Relaxed crystal structures

Gd3ONSe2 (C2/m), relaxed in r2SCAN:
{"group": "C2/m", "cell": {"a": 15.623, "b": 3.953, "c": 9.8, "beta": 97.49}, "sites": [["Gd", "4i", 0.0449, 0, 0.2611], ["Gd", "4i", 0.1964, 0, 0.6745], ["Gd", "4i", 0.3912, 0, 0.054], ["O", "4i", 0.4646, 0, 0.8608], ["N", "4i", 0.0972, 0, 0.8114], ["Se", "4i", 0.2125, 0, 0.1504], ["Se", "4i", 0.3713, 0, 0.5267]]}

Gd2ThO2N2 (R-3m), relaxed in r2SCAN:
{"group": "R-3m", "cell": {"a": 3.733, "c": 26.951}, "sites": [["Th", "3a", 0, 0, 0], ["Gd", "6c", 0, 0, 0.2222], ["O", "6c", 0, 0, 0.1338], ["N", "6c", 0, 0, 0.3799]]}

GdYbON (R3m), relaxed in r2SCAN:
{"group": "R3m", "cell": {"a": 3.448, "c": 16.822}, "sites": [["Gd", "3a", 0, 0, 0], ["N", "3a", 0, 0, 0.7461], ["Yb", "3a", 0, 0, 0.4952], ["O", "3a", 0, 0, 0.2458]]}

Gd2UO3N2 (R-3m), relaxed in r2SCAN:
{"group": "R-3m", "cell": {"a": 3.69, "c": 27.371}, "sites": [["U", "3a", 0, 0, 0], ["Gd", "6c", 0, 0, 0.2207], ["N", "6c", 0, 0, 0.3071], ["O", "6c", 0, 0, 0.0883], ["O", "3b", 0, 0, 0.5]]}

Gd2UO4Se (R-3m), relaxed in r2SCAN:
{"group": "R-3m", "cell": {"a": 3.873, "c": 30.212}, "sites": [["U", "3a", 0, 0, 0], ["Gd", "6c", 0, 0, 0.2328], ["O", "6c", 0, 0, 0.3083], ["O", "6c", 0, 0, 0.0803], ["Se", "3b", 0, 0, 0.5]]}

Gd2UO4N (R3m), relaxed in r2SCAN:
{"group": "R3m", "cell": {"a": 3.721, "c": 27.505}, "sites": [["U", "3a", 0, 0, 0.002], ["Gd", "3a", 0, 0, 0.2203], ["Gd", "3a", 0, 0, 0.78], ["N", "3a", 0, 0, 0.6941], ["O", "3a", 0, 0, 0.305], ["O", "3a", 0, 0, 0.0908], ["O", "3a", 0, 0, 0.912], ["O", "3a", 0, 0, 0.5014]]}

Gd7Lu2O3N7 (R3m), relaxed in r2SCAN:
{"group": "R3m", "cell": {"a": 3.533, "c": 77.803}, "sites": [["Lu", "3a", 0, 0, 0], ["O", "3a", 0, 0, 0.3545], ["Gd", "3a", 0, 0, 0.7048], ["N", "3a", 0, 0, 0.0547], ["Gd", "3a", 0, 0, 0.4084], ["N", "3a", 0, 0, 0.7583], ["Gd", "3a", 0, 0, 0.112], ["N", "3a", 0, 0, 0.4619], ["Gd", "3a", 0, 0, 0.8155], ["N", "3a", 0, 0, 0.1654], ["Gd", "3a", 0, 0, 0.519], ["N", "3a", 0, 0, 0.8689], ["Gd", "3a", 0, 0, 0.2226], ["N", "3a", 0, 0, 0.5724], ["Gd", "3a", 0, 0, 0.9262], ["N", "3a", 0, 0, 0.2759], ["Lu", "3a", 0, 0, 0.6285], ["O", "3a", 0, 0, 0.9717], ["O", "3a", 0, 0, 0.661]]}

Gd2UO5 (R-3m), relaxed in r2SCAN:
{"group": "R-3m", "cell": {"a": 3.77, "c": 27.298}, "sites": [["U", "3a", 0, 0, 0], ["Gd", "6c", 0, 0, 0.2197], ["O", "6c", 0, 0, 0.3047], ["O", "6c", 0, 0, 0.0908], ["O", "3b", 0, 0, 0.5]]}
